Relaxed structures: amorphous Ge14Te62S24

A learned potential made each cell by melting and quenching, and DFT then relaxed it at 0 K.

A cell of the glass, with its volume free (14 Ge, 24 S and 62 Te atoms), relaxed in r2SCAN+rVV10:
100
Lattice="14.9308 0 0 0 14.9308 0 0 0 14.9308" pbc="T T T"
S 7.621 10.201 0.07
Te 13.792 14.907 0.085
Te 9.467 4.254 0.521
Te 5.239 4.646 0.646
Te 14.118 6.156 0.922
Te 13.448 2.539 0.97
Te 7.523 13.876 1.149
Te 4.372 7.178 1.308
Te 1.191 14.107 1.317
Te 13.452 11.414 1.867
Te 4.868 0.555 2.15
Te 7.365 4.231 2.332
Te 10.123 7.843 2.276
Te 1.098 4.65 2.398
Te 10.72 11.351 2.471
Te 7.384 11.467 2.616
Te 3.36 10.631 2.69
Te 8.795 0.515 2.986
Te 11.24 14.059 3.164
Te 12.119 2.375 3.452
Te 2.76 6.525 3.462
Te 2.87 1.924 3.628
Te 7.801 8.378 3.706
Te 0.798 9.962 3.697
Te 12.877 8.574 4.249
Te 14.802 13.817 4.605
Te 4.94 3.445 4.786
Te 3.758 12.29 4.874
Te 14.169 1.493 5.104
Te 6.348 0.355 5.195
Te 7.105 12.49 5.395
Te 10.072 5.816 5.717
Te 13.344 6.292 5.709
Te 7.276 6.503 5.752
S 1.682 8.98 5.751
Te 9.612 3.002 5.948
Te 10.304 9.078 5.935
Te 9.769 13.083 6.213
Te 13.439 11.889 6.318
Ge 3.069 10.466 6.652
S 1.99 5.715 6.778
Ge 3.506 4.025 6.87
Te 4.255 14.9 7.046
S 1.998 2.446 7.358
S 4.594 8.976 7.437
Te 7.972 9.536 7.57
Ge 0.89 4.257 8.105
Te 13.857 7.621 8.146
Te 13.322 3.703 8.182
Te 11.836 9.8 8.226
Ge 13.696 13.333 8.436
S 0.577 14.701 8.487
S 12.188 0.084 8.568
Te 8.802 3.444 8.59
S 4.88 4.247 8.634
Te 9.377 11.683 8.651
Te 8.085 0.322 8.805
Te 10.325 5.855 8.797
Te 5.885 13.56 8.815
Te 2.501 11.58 8.974
Ge 13.984 1.31 9.13
Ge 4.104 9.615 9.517
S 6.676 7.2 9.949
S 1.437 4.821 10.21
Ge 3.443 3.868 10.313
S 3.157 1.676 10.631
S 3.132 7.918 10.631
S 5.765 10.643 10.631
Te 13.177 12.138 10.703
Te 14.668 9.787 10.839
Te 6.713 1.192 11.117
S 14.181 1.728 11.334
S 10.524 0.34 11.368
Ge 4.967 6.827 11.379
Te 12.608 7.928 11.413
Ge 6.958 8.907 11.395
Te 10.119 5.878 11.639
S 7.959 3.143 11.75
S 9.024 9.624 11.754
Ge 1.374 1.477 12.012
S 4.509 4.773 12.065
S 1.621 14.161 12.288
S 7.571 13.013 12.472
Ge 9.828 2.145 12.552
Te 11.736 3.919 12.716
Ge 9.483 14.092 12.936
S 5.883 7.921 13.107
Te 3.037 10.612 13.114
Te 0.101 5.392 13.317
Ge 8.627 11.215 13.37
S 10.605 12.285 13.649
Te 1.748 3.182 14.012
Te 13.969 10.516 14.142
Te 11.862 8.598 14.172
Ge 2.798 14.163 14.176
S 4.154 12.37 14.307
S 9.249 0.898 14.358
Te 4.475 1.214 14.354
Te 9.044 6.91 14.795
Te 1.458 9.102 14.771

A cell of the glass, with its volume free (14 Ge, 24 S and 62 Te atoms), relaxed in r2SCAN+rVV10:
100
Lattice="14.823 0 0 0 14.823 0 0 0 14.823" pbc="T T T"
S 12.754 9.218 0.068
Te 7.841 0.291 0.285
Ge 13.522 7.142 0.373
Te 2.331 12.284 0.46
Te 2.238 5.116 0.701
Te 8.666 10.539 0.759
Te 11.304 1.96 0.969
Te 4.402 2.3 1.034
Te 8.263 4.847 0.97
Te 0.635 0.819 1.238
Ge 10.654 5.557 1.611
S 5.033 10.538 1.757
Te 12.702 12.583 1.756
Te 1.144 10.367 2.054
Te 4.916 14.82 2.403
Te 0.626 3.505 2.472
Ge 5.341 6.887 2.458
S 14.222 6.905 2.496
S 10.527 7.524 2.672
Ge 7.029 9.957 2.721
Te 9.372 12.96 2.913
Ge 3.426 9.718 3.081
Te 11.531 3.622 3.153
S 3.296 7.507 3.192
Te 5.339 4.461 3.53
Te 8.116 3.975 3.614
S 6.947 7.927 3.634
Ge 12.475 7.548 3.719
Te 2.564 14.342 3.747
Te 13.296 14.596 3.658
S 12.587 9.686 4.315
Te 2.163 3.906 4.676
Te 7.86 11.421 4.704
Te 10.198 0.2 4.89
S 3.867 10.525 5.129
S 12.618 6.135 5.471
S 0.892 8.297 5.484
Te 7.426 0.257 5.765
Te 12.354 12.923 5.845
Te 13.867 2.334 5.944
Ge 14.032 9.685 6.036
Te 3.258 1.192 6.058
S 9.731 8.198 6.141
Ge 2.834 8.996 6.382
S 14.585 11.776 6.397
S 3.861 7.002 6.514
Te 7.393 2.775 6.87
Te 11.248 2.292 6.982
Ge 11.603 7.363 7.046
S 6.563 9.402 7.501
Te 3.612 13.49 7.465
S 7.193 6.116 7.841
Ge 8.323 8.062 7.848
Te 10.451 11.426 7.772
Te 0.182 0.665 7.949
S 12.979 8.896 7.877
Ge 5.433 7.505 7.979
Te 4.592 2.881 8.321
Te 0.803 5.263 8.252
S 2.851 10.105 8.298
Te 6.724 13.215 8.314
S 11.08 5.872 8.646
Te 12.507 14.449 8.656
Te 9.062 2.476 9.279
Te 9.487 13.299 9.418
S 9.076 8.703 9.862
Te 13.476 3.838 10.047
Ge 2.797 8.602 9.995
Te 0.556 7.296 10.146
S 4.697 7.396 10.071
Te 3.434 14.129 10.103
Te 2.747 3.901 10.193
Te 14.525 11.612 10.167
Ge 10.46 7.059 10.467
Te 6.114 11.393 10.455
Te 7.365 0.724 10.902
Te 0.721 14.131 10.88
Te 6.896 5.229 11.271
Te 11.309 2.413 11.547
Te 12.327 14.628 11.474
S 12.219 7.848 11.595
Te 0.625 2.687 11.696
S 4.342 2.534 11.853
Te 3.033 10.095 12.099
Te 9.499 5.32 12.182
Te 0.29 10.064 12.38
Te 8.83 12.009 12.356
S 11.353 11.189 12.505
Te 6.105 13.13 12.62
Te 7.648 2.3 13.199
Ge 11.208 9.096 13.225
Te 5.048 5.201 13.407
Te 3.106 1.282 13.502
Te 0.67 6.384 13.664
Te 8.812 8.225 13.918
Te 10.071 13.771 14.257
Te 13.738 2.429 14.522
Te 14.542 13.091 14.539
S 11.948 5.649 14.615
Te 5.205 7.639 14.727

A cell of the glass, with its volume free (14 Ge, 24 S and 62 Te atoms), relaxed in r2SCAN+rVV10:
100
Lattice="14.8601 0 0 0 14.8601 0 0 0 14.8601" pbc="T T T"
S 2.16 0.021 0.426
Te 9.479 13.36 0.418
Te 12.549 11.695 0.548
S 11.056 2.274 0.643
Ge 10.606 4.47 0.732
Ge 8.086 6.963 0.739
S 8.406 4.733 0.805
Te 0.322 3.655 0.85
Te 5.444 6.878 0.862
Te 0.029 10.59 1.521
S 4.352 2.728 1.555
Te 1.855 7.376 1.587
Te 10.491 9.872 1.701
S 13.977 14.779 1.681
Ge 0.911 1.275 1.775
Te 12.63 7.981 1.755
Ge 6.324 14.348 1.917
S 7.606 1.314 2.124
S 7.463 12.477 2.138
S 8.751 8.098 2.523
Te 11.653 5.671 2.822
Te 1.561 5.004 3.024
Te 5.531 9.523 3.1
Te 5.584 5.464 3.328
Ge 3.986 1.537 3.409
S 4.623 14.258 3.354
S 10.748 14.746 3.365
Ge 12.983 0.177 3.69
S 1.778 1.538 3.868
Te 13.184 2.762 4.08
S 3.418 9.069 4.1
Ge 7.569 1.767 4.297
S 9.113 3.405 4.313
Te 1.441 12.444 4.415
Te 6.531 11.522 4.817
Te 13.654 12.775 4.94
Te 12.349 9.003 4.968
Te 7.333 6.923 5.101
Te 5.311 2.671 5.35
Ge 11 2.972 5.47
Te 14.681 7.549 5.454
Ge 10.067 14.566 5.479
Te 3.44 7.028 5.579
S 7.855 14.809 5.556
S 10.334 12.425 6.048
Te 2.659 14.049 6.318
Te 11.165 5.286 6.668
S 10.954 1.213 6.877
Te 5.698 10.278 7.135
Te 2.07 3.78 7.224
Te 13.858 5.151 7.272
Te 6.05 5.963 7.365
Te 8.347 9.443 7.396
Te 0.444 1.357 7.683
Te 0.329 9.223 7.833
Te 11.846 9.503 7.771
Ge 11.452 12.096 7.967
Te 8.304 4.435 8.135
Te 2.963 8.259 8.112
Te 13.704 13.416 8.351
Te 3.008 12.687 8.872
Te 6.626 13.191 8.941
Te 13.282 2.777 9.075
Te 3.734 4.22 9.383
Te 3.166 0.559 9.49
Te 7.111 2.315 9.536
Te 9.055 14.403 9.569
S 10.185 12.236 9.818
Te 8.39 8.884 10.094
Te 10.998 6.449 10.337
Te 0.444 10.933 10.514
Te 2.625 6.379 10.773
Te 6.294 10.7 10.803
Te 12.709 13.732 11.006
Te 0.089 3.801 11.199
Te 13.421 7.367 11.248
Te 5.385 14.857 11.167
S 10.572 2.627 11.625
Te 12.909 10.075 11.64
Ge 8.361 3 11.732
Te 3.831 12.424 11.956
S 7.847 5.131 12.124
Te 2.496 9.753 12.335
Te 0.166 14.488 12.322
Te 4.149 2.443 12.645
Ge 9.785 6.144 12.632
Te 5.475 8.792 12.965
Te 13.906 2.017 13.065
Te 8.111 12.112 13.098
Te 2.088 4.962 13.273
S 7.939 1.674 13.481
S 10.992 14.321 13.468
Ge 10.179 1.52 13.553
S 9.015 7.93 13.748
S 11.531 5.316 13.76
Te 0.28 6.967 14.201
Te 1.917 11.427 14.547
S 5.52 14.374 14.697
Ge 4.042 1.183 14.841
Te 6.291 10.753 14.78

A cell of the glass, with its volume free (14 Ge, 24 S and 62 Te atoms), relaxed in r2SCAN+rVV10:
100
Lattice="14.8448 0 0 0 14.8448 0 0 0 14.8448" pbc="T T T"
Te 11.242 0.096 0.016
Te 8.896 5.59 0.157
Te 7.502 1.384 0.47
Te 14.172 9.245 0.68
Te 4.9 0.618 0.765
Te 0.42 6.044 0.867
Te 1.963 12.585 1.011
Te 5.004 9.829 1.34
Te 3.772 3.32 1.531
Te 0.765 0.274 1.771
Te 3.443 6.242 1.991
Te 8.544 7.437 2.202
Te 11.171 8.864 2.423
Te 10.966 11.68 2.427
Te 11.175 3.967 2.501
Te 11.656 0.135 2.699
Te 6.539 3.446 2.949
Te 0.407 3.336 3.056
Te 6.785 10.877 3.221
Te 6.009 6.192 3.303
Te 5.355 13.284 3.333
Ge 1.46 11.697 3.384
S 2.512 9.716 3.537
Te 8.939 0.116 3.981
Te 13.542 7.699 4.037
S 14.142 11.569 3.956
Te 9.073 3.413 4.289
Te 2.142 1.736 4.561
Te 13.006 3.66 4.723
Te 9.345 12.254 4.693
S 2.048 13.107 5.053
S 0.654 6.499 5.198
Ge 14.699 12.966 5.596
Te 6.334 14.454 5.6
S 13.449 14.83 5.628
Ge 2.963 9.622 5.739
S 7.669 8.825 5.826
S 10.425 6.235 5.871
S 4.249 7.804 6.006
Ge 12.074 7.751 6.18
S 11.118 9.814 6.298
S 4.486 11.132 6.415
Te 6.384 2.943 6.605
Te 2.659 3.461 6.628
Ge 5.702 9.298 6.833
S 1.129 9.695 6.998
Ge 0.57 7.506 7.136
Te 6.784 5.595 7.286
Te 11.184 2.684 7.379
Te 14.833 3.585 7.412
Ge 9.223 9.371 7.36
Ge 9.339 5.98 7.826
S 14.425 12.451 7.75
Te 9.189 0.489 7.885
Ge 13.387 14.451 7.88
S 13.331 7.443 8.009
S 8.636 11.357 8.191
Te 2.106 6.195 8.791
Ge 14.667 1.453 8.948
S 1.902 0.628 9.041
Te 5.585 1.644 8.953
S 9.499 7.893 9.012
S 5.9 8.987 9.038
Te 11.181 13.649 9.063
Te 10.562 4.31 9.439
S 2.384 11.808 9.467
Ge 7.029 10.823 9.637
S 5.908 12.729 9.666
Te 8.156 1.314 10.331
Te 5.4 4.488 10.414
Ge 1.64 13.714 10.415
Te 2.496 8.272 10.499
Ge 4.098 12.13 10.843
Te 11.466 10.413 11.061
Te 13.749 2.581 11.154
Te 14.155 10.378 11.208
Te 14.048 13.343 11.211
Te 1.481 3.917 11.433
Te 11.056 0.882 11.459
Te 13.971 7.204 11.554
S 8.032 10.429 11.589
Te 5.785 6.866 11.942
S 3.31 13.898 11.944
S 4.458 10.314 12.08
Te 8.513 6.631 12.474
Te 5.621 2.737 12.577
Te 1.563 6.934 13.06
Ge 6.38 10.917 13.054
Te 2.316 1.941 13.155
Te 11.972 6.606 13.43
Te 10.624 2.698 13.655
Te 10.775 11.141 13.736
S 6.085 13.002 13.654
Te 14.645 1.037 14.138
Te 1.709 9.632 14.146
Te 8.475 13.767 14.193
Te 4.75 4.983 14.32
Te 13.244 4.319 14.42
S 6.767 9.358 14.579
Te 13.246 11.777 14.746

A cell of the glass, with its volume free (14 Ge, 24 S and 62 Te atoms), relaxed in r2SCAN+rVV10:
100
Lattice="14.9121 0 0 0 14.9121 0 0 0 14.9121" pbc="T T T"
Te 9.233 11.915 0.29
Te 5.102 11.179 0.539
S 6.715 0.261 0.632
Ge 11.386 8.153 0.662
Ge 4.741 1.297 0.883
Te 2.967 6.685 1.18
Te 13.26 13.738 1.286
S 11.283 6.016 1.356
Te 1.053 1.229 1.502
S 5.027 3.273 1.915
Te 8.977 3.456 1.951
S 14.82 6.24 1.971
Te 0.928 11.368 2.049
Te 3.232 14.638 2.277
Te 11.22 0.2 2.399
Te 7.237 6.579 2.666
Te 3.255 9.823 2.703
Te 11.143 9.798 2.656
Ge 12.865 5.735 2.89
S 1.303 3.148 2.985
S 12.543 3.577 3.373
Te 7.669 10.379 3.547
Te 6.466 12.816 3.545
Te 8.17 1.843 4.011
Te 5.724 8.398 4.136
Te 5.424 2.537 4.151
Te 10.283 13.25 4.229
Ge 14.473 3.041 4.362
Te 1.183 8.602 4.376
Ge 10.81 7.962 4.531
Te 9.024 6.03 4.666
S 12.82 6.962 4.767
Te 1.187 12.848 4.854
Te 3.69 5.396 5.138
S 13.935 1.043 5.182
Te 13.981 11.124 5.239
Te 7.347 13.946 5.938
S 14.845 4.527 5.997
S 2.46 1.78 6.239
Te 12.057 12.865 6.304
Ge 2.043 3.956 6.478
Te 2.642 7.683 6.471
Te 4.339 11.231 6.505
Ge 0.497 0.956 6.89
Te 10.273 8.977 6.895
Te 11.017 1.711 7.228
S 0.854 13.736 7.287
Te 4.932 13.798 7.413
Te 6.584 9.901 7.489
Te 6.155 2.762 7.598
Te 10.7 4.392 7.62
Te 5.999 5.514 7.622
Te 12.668 8.786 8.267
S 14.425 1.812 8.744
S 2.397 4.411 8.653
Te 2.101 10.364 8.802
Te 9.402 13.02 8.902
Te 9.001 0.785 8.964
Te 13.254 11.382 9.149
S 14.192 5.586 9.236
Te 8.102 6.044 9.38
Ge 0.461 3.696 9.476
Ge 4.848 2.025 9.781
Ge 12.098 5.067 9.783
Te 4.218 8.695 9.898
S 2.838 1.05 10.033
Te 6.131 11.429 9.971
Te 2.731 13.498 9.954
Te 0.342 9.165 10.699
Te 11.159 7.273 10.86
Te 11.196 12.207 10.917
S 4.595 3.854 11.104
S 6.29 0.923 11.157
S 11.879 3.379 11.258
Te 6.61 7.306 11.355
Te 7.857 9.886 11.44
Te 2.321 7.334 11.525
S 0.812 3.545 11.707
Te 4.309 12.69 12.111
S 13.433 0.684 12.325
Ge 13.735 2.871 12.453
Ge 5.461 2.439 12.594
Te 14.847 12.188 12.609
Te 9.967 5.758 12.948
Te 14.184 6.579 12.896
Te 8.59 13.346 12.903
Te 0.669 14.758 13.186
Te 9.849 0.829 13.388
Te 4.264 9.388 13.474
S 3.775 1.609 13.797
S 6.927 3.571 13.789
Te 9.196 8.111 14.128
Te 13.533 8.9 14.238
Te 2.251 11.94 14.357
Te 5.234 7.013 14.614
Te 11.935 11.829 14.553
S 13.725 3.277 14.681
S 2.26 4.661 14.835
Ge 8.037 1.949 14.91
Ge 0.088 5.145 14.907

A cell of the glass, with its volume free (14 Ge, 24 S and 62 Te atoms), relaxed in r2SCAN+rVV10:
100
Lattice="14.9514 0 0 0 14.9514 0 0 0 14.9514" pbc="T T T"
Te 11.914 2.092 0.008
Te 7.841 3.589 0.311
Te 10.877 13.283 0.548
Te 5.467 6.851 0.645
S 2.161 0.672 0.737
S 3.632 3.673 0.671
Te 4.092 10.707 0.991
Te 9.391 11.09 1.189
Te 12.814 5.301 1.502
Te 9.633 2.193 1.713
Te 8.241 6.126 1.709
Te 5.569 14.694 1.719
Te 14.141 7.582 2.127
Te 6.187 9.223 2.072
Ge 2.672 2.354 2.215
S 14.189 14.165 2.365
S 0.641 10.531 2.678
S 0.846 3.571 2.784
Ge 12.213 13.21 2.826
Te 7.784 14.226 3.221
Te 10.649 5.432 3.308
Ge 2.742 11.144 3.26
Te 10.246 8.139 3.4
S 12.249 11.043 3.418
S 2.669 13.403 3.494
S 12.747 2.297 3.677
Te 5.983 3.821 3.704
Te 7.622 11.536 3.897
Ge 0.583 13.856 4.112
Te 4.157 1.934 4.348
Te 4.576 6.184 4.37
Ge 14.223 10.78 4.44
Ge 14.824 2.524 4.491
Te 0.625 7.121 4.481
S 11.069 14.005 4.619
Ge 11.576 1.14 5.181
S 1.006 0.779 5.271
Te 3.711 9.853 5.263
S 9.587 2.145 5.361
Te 7.846 7.898 5.627
S 14.764 12.534 5.717
Te 13.885 8.696 5.96
Te 5.694 11.818 6.05
S 14.903 3.856 6.302
Te 3.217 5.49 6.593
Te 7.949 13.97 6.795
S 12.648 0.933 7.131
Te 9.947 8.979 7.147
S 11.576 4.477 7.221
Ge 9.806 3.12 7.367
Ge 13.258 3.035 7.579
Te 5.844 8.476 7.562
S 7.949 4.278 7.738
Te 5.856 0.74 8.005
Te 11.495 12.304 8.147
Te 3.222 13.327 8.109
Te 1.435 9.278 8.501
Te 5.028 6.049 8.624
Te 8.842 12.311 8.805
Te 12.932 6.837 8.933
S 9.625 1.64 9.037
Ge 7.513 2.471 9.054
Te 3.677 2.556 9.115
Te 1.475 0.217 9.263
Te 14.718 12.818 9.386
S 13.781 2.907 9.735
Te 9.348 8.04 9.666
Te 5.087 13.036 10.115
S 1.443 5.386 10.179
Te 14.227 8.891 10.221
Te 12.526 14.102 10.338
Ge 14.181 5.066 10.4
Te 3.435 8.849 10.35
Te 7.124 9.614 10.449
S 7.057 3.009 11.182
Ge 4.812 2.792 11.412
Te 10.769 4.517 11.525
S 8.467 14.058 11.547
Te 3.771 11.214 11.781
Te 9.994 12.093 12.111
Ge 2.064 4.793 12.257
S 4.312 4.806 12.302
Te 1.243 13.542 12.336
Te 11.534 9.263 12.408
Te 10.685 1.93 12.546
Te 8.414 6.222 12.562
S 1.372 2.677 12.65
Te 13.323 5.357 12.865
Te 13.832 14.772 12.893
S 4.602 1.207 13.001
Te 6.004 7.908 13.014
Te 7.879 10.486 13.021
Te 8.084 0.032 13.729
Te 0.843 9.635 13.905
Te 0.996 6.233 14.07
Ge 2.926 2.119 14.157
Te 9.957 7.698 14.313
Te 6.205 13.079 14.481
Te 13.137 9.791 14.63
Te 1.262 12.253 14.803
